Relaxed structures: Fm-3m BaF2(110) on Fdd2 Ba3P4(100)

4 cells of BaF2(110) on 2 of Ba3P4(100), with [001] along [001]; the film is strained by +4.6% and +0.5% in the plane and −1.9% along its normal. The learned potential PET-MAD placed the film on the substrate, for up to three pairs of terminations. DFT then relaxed up to 6 Å on each side of the interface, with the rest of the substrate held and the rest of the film rigid, and the same atoms of each slab alone.

The interface (72 Ba, 72 F and 48 P atoms), relaxed in r2SCAN+rVV10:
192
Lattice="6.1838 0 0 0 18.217 0 0 0 56" pbc="T T F"
P 4.902 2.938 7.48
P 1.81 12.047 7.48
P 5.081 4.742 8.611
P 1.99 13.851 8.611
Ba 2.022 3.933 8.804
Ba 5.114 13.041 8.804
Ba 5.094 7.509 9.708
Ba 2.002 16.618 9.708
Ba 4.992 1.709 10.163
Ba 1.9 10.817 10.163
P 4.453 4.696 10.888
P 1.361 13.805 10.888
P 1.821 1.351 11.019
P 4.913 10.46 11.019
P 2.807 6.134 11.395
P 5.899 15.242 11.395
P 3.121 0.003 12.221
P 0.029 9.111 12.221
Ba 0.055 5.976 13.234
Ba 3.147 15.085 13.234
Ba 0.003 0 13.327
Ba 3.095 9.108 13.327
Ba 3.145 3.077 13.404
Ba 0.053 12.185 13.404
P 6.146 9.052 14.48
P 3.054 18.161 14.48
P 0.13 3.161 14.762
P 3.222 12.27 14.762
P 4.768 7.716 15.598
P 1.676 16.824 15.598
P 1.508 4.498 15.879
P 4.6 13.606 15.879
Ba 4.641 4.554 17.033
Ba 1.599 7.631 16.955
Ba 1.549 13.663 17.033
Ba 4.691 16.739 16.955
Ba 1.599 1.478 17.11
Ba 4.691 10.586 17.11
P 1.508 4.611 18.186
P 4.6 13.719 18.186
P 4.768 1.393 18.468
P 1.676 10.501 18.468
P 0.13 5.947 19.304
P 3.222 15.056 19.304
P 6.146 0.056 19.585
P 3.054 9.165 19.585
Ba 3.095 0 20.739
Ba 3.145 6.032 20.661
Ba 0.003 9.108 20.739
Ba 0.053 15.14 20.661
Ba 0.053 3.077 20.816
Ba 3.145 12.185 20.816
P 3.054 9.052 21.892
P 6.146 18.161 21.892
P 3.222 3.161 22.173
P 0.13 12.27 22.173
P 1.676 7.716 23.01
P 4.768 16.824 23.01
P 4.6 4.498 23.291
P 1.508 13.606 23.291
Ba 1.484 16.742 24.299
Ba 1.526 4.569 24.439
Ba 4.657 7.678 24.369
Ba 4.725 1.522 24.53
Ba 1.578 10.543 24.626
Ba 4.765 13.393 24.569
P 4.568 4.611 25.572
P 1.718 13.683 25.567
P 4.66 10.549 25.91
P 0.98 1.923 26.563
P 2.705 0.557 26.696
P 3.203 5.982 26.687
P 0.439 14.977 26.801
P 6.032 9.141 26.87
Ba 3.645 15.81 26.993
Ba 0.143 5.962 27.858
Ba 3.277 8.746 28.41
Ba 3.321 3.296 28.485
P 3.599 0.243 28.687
Ba 0.486 17.782 28.768
P 0.173 9.852 28.942
Ba 1.29 12.8 29.162
F 5.258 4.548 29.645
P 3.228 16.619 29.837
P 0.177 8.028 30.105
F 3.064 8.459 31.069
F 0.485 0.302 31.189
F 3.009 3.499 31.245
F 2.925 12.685 31.197
F 6.08 12.804 31.288
Ba 4.257 6.176 31.567
Ba 4.256 1.042 31.72
Ba 4.569 10.354 31.701
Ba 4.456 14.802 31.829
F 4.686 17.132 33.042
F 4.765 8.167 33.247
F 5.944 5.609 33.388
Ba 1.294 8.22 33.502
F 5.907 1.599 33.62
Ba 1.392 3.618 33.597
F 2.682 5.914 33.599
F 2.834 10.52 33.601
F 2.751 14.981 33.643
Ba 1.169 17.333 33.575
F 2.687 1.326 33.7
F 6.142 10.593 33.667
Ba 1.405 12.715 33.66
F 6.142 14.889 33.699
F 2.941 3.672 35.67
F 5.979 3.689 35.719
Ba 4.457 6.021 35.653
F 2.873 8.211 35.71
Ba 4.453 10.391 35.728
F 2.981 12.765 35.725
F 5.954 12.758 35.722
F 2.843 17.324 35.71
Ba 4.419 1.375 35.76
F 6.032 8.187 35.758
Ba 4.427 15.116 35.751
F 5.95 17.358 35.767
F 2.867 1.394 37.861
F 6.026 1.391 37.861
Ba 1.355 3.67 37.861
F 2.867 5.948 37.861
F 6.026 5.946 37.861
Ba 1.355 8.224 37.861
F 2.867 10.502 37.861
F 6.026 10.5 37.861
Ba 1.355 12.778 37.861
F 2.867 15.056 37.861
F 6.026 15.054 37.861
Ba 1.355 17.333 37.861
Ba 4.447 1.393 39.995
F 2.934 3.668 39.995
F 5.959 3.671 39.995
Ba 4.447 5.947 39.995
F 2.934 8.223 39.995
F 5.959 8.225 39.995
Ba 4.447 10.501 39.995
F 2.934 12.777 39.995
F 5.959 12.779 39.995
Ba 4.447 15.055 39.995
F 2.934 17.331 39.995
F 5.959 17.334 39.995
F 2.867 1.394 42.129
F 6.026 1.391 42.128
Ba 1.355 3.67 42.129
F 2.867 5.948 42.129
F 6.026 5.946 42.128
Ba 1.355 8.224 42.129
F 2.867 10.502 42.129
F 6.026 10.5 42.128
Ba 1.355 12.778 42.129
F 2.867 15.056 42.129
F 6.026 15.054 42.128
Ba 1.355 17.333 42.129
Ba 4.447 1.394 44.25
Ba 4.447 5.948 44.25
Ba 4.447 10.502 44.25
Ba 4.447 15.056 44.25
F 2.933 3.667 44.284
F 5.966 3.667 44.286
F 2.933 8.221 44.284
F 5.966 8.222 44.286
F 2.933 12.776 44.284
F 5.966 12.776 44.286
F 2.933 17.33 44.284
F 5.966 17.33 44.286
F 2.879 1.389 46.411
F 6.015 1.388 46.409
F 2.879 5.943 46.411
F 6.015 5.942 46.409
F 2.879 10.498 46.411
F 6.015 10.496 46.409
F 2.879 15.052 46.411
F 6.015 15.05 46.409
Ba 1.356 3.665 46.491
Ba 1.356 8.219 46.491
Ba 1.356 12.774 46.491
Ba 1.356 17.328 46.491
Ba 4.448 1.384 48.407
Ba 4.448 5.938 48.407
Ba 4.448 10.492 48.407
Ba 4.448 15.047 48.407
F 3.057 3.662 48.475
F 5.836 3.661 48.473
F 3.057 8.216 48.475
F 5.836 8.215 48.473
F 3.057 12.77 48.475
F 5.836 12.77 48.473
F 3.057 17.325 48.475
F 5.836 17.324 48.473

The strained slab of Fm-3m BaF2(110) alone (36 Ba and 72 F atoms), relaxed in r2SCAN+rVV10:
108
Lattice="6.1838 0 0 0 18.217 0 0 0 30.24" pbc="T T F"
F 2.936 3.674 6.638
F 5.718 3.675 6.639
F 2.936 8.229 6.638
F 5.717 8.229 6.638
F 2.937 12.784 6.639
F 5.717 12.784 6.64
F 2.936 17.338 6.638
F 5.717 17.338 6.639
Ba 4.327 1.397 6.705
Ba 4.328 5.951 6.706
Ba 4.328 10.507 6.705
Ba 4.328 15.062 6.706
Ba 1.235 3.68 8.622
Ba 1.235 8.234 8.62
Ba 1.235 12.788 8.621
Ba 1.236 17.343 8.623
F 2.758 1.401 8.704
F 5.897 1.401 8.705
F 2.759 5.956 8.706
F 5.898 5.955 8.706
F 2.758 10.51 8.704
F 5.897 10.509 8.705
F 2.759 15.065 8.705
F 5.897 15.064 8.705
F 2.812 3.68 10.833
F 5.845 3.681 10.832
F 2.812 8.235 10.834
F 5.845 8.234 10.832
F 2.811 12.788 10.834
F 5.844 12.789 10.833
F 2.81 17.344 10.833
F 5.844 17.343 10.833
Ba 4.326 1.402 10.867
Ba 4.327 5.957 10.868
Ba 4.326 10.51 10.867
Ba 4.328 15.063 10.867
F 2.747 1.406 12.988
F 5.906 1.403 12.988
Ba 1.235 3.682 12.988
F 2.747 5.96 12.988
F 5.906 5.957 12.988
Ba 1.235 8.236 12.988
F 2.747 10.514 12.988
F 5.906 10.512 12.988
Ba 1.235 12.79 12.988
F 2.747 15.068 12.988
F 5.906 15.066 12.988
Ba 1.235 17.345 12.988
Ba 4.327 1.405 15.122
F 2.814 3.68 15.121
F 5.839 3.683 15.122
Ba 4.327 5.959 15.122
F 2.814 8.235 15.121
F 5.839 8.237 15.122
Ba 4.327 10.513 15.122
F 2.814 12.789 15.121
F 5.839 12.791 15.122
Ba 4.327 15.067 15.122
F 2.814 17.343 15.121
F 5.839 17.346 15.122
F 2.747 1.406 17.256
F 5.906 1.403 17.255
Ba 1.235 3.682 17.255
F 2.747 5.96 17.256
F 5.906 5.957 17.255
Ba 1.235 8.236 17.255
F 2.747 10.514 17.256
F 5.906 10.512 17.255
Ba 1.235 12.79 17.255
F 2.747 15.068 17.256
F 5.906 15.066 17.255
Ba 1.235 17.345 17.255
Ba 4.327 1.406 19.377
F 2.812 3.679 19.411
F 5.846 3.679 19.413
Ba 4.327 5.96 19.377
F 2.812 8.233 19.411
F 5.846 8.234 19.413
Ba 4.327 10.514 19.377
F 2.812 12.788 19.411
F 5.846 12.788 19.413
Ba 4.327 15.068 19.377
F 2.812 17.342 19.411
F 5.846 17.342 19.413
F 2.759 1.401 21.537
F 5.895 1.399 21.536
F 2.759 5.955 21.537
F 5.895 5.954 21.536
F 2.759 10.509 21.537
F 5.895 10.508 21.536
F 2.759 15.064 21.537
F 5.895 15.062 21.536
Ba 1.236 3.677 21.618
Ba 1.236 8.231 21.618
Ba 1.236 12.786 21.618
Ba 1.236 17.34 21.618
Ba 4.328 1.396 23.534
Ba 4.328 5.95 23.534
Ba 4.328 10.504 23.534
Ba 4.328 15.059 23.534
F 2.937 3.674 23.602
F 5.716 3.673 23.6
F 2.937 8.228 23.602
F 5.716 8.227 23.6
F 2.937 12.782 23.602
F 5.716 12.781 23.6
F 2.937 17.336 23.602
F 5.716 17.336 23.6
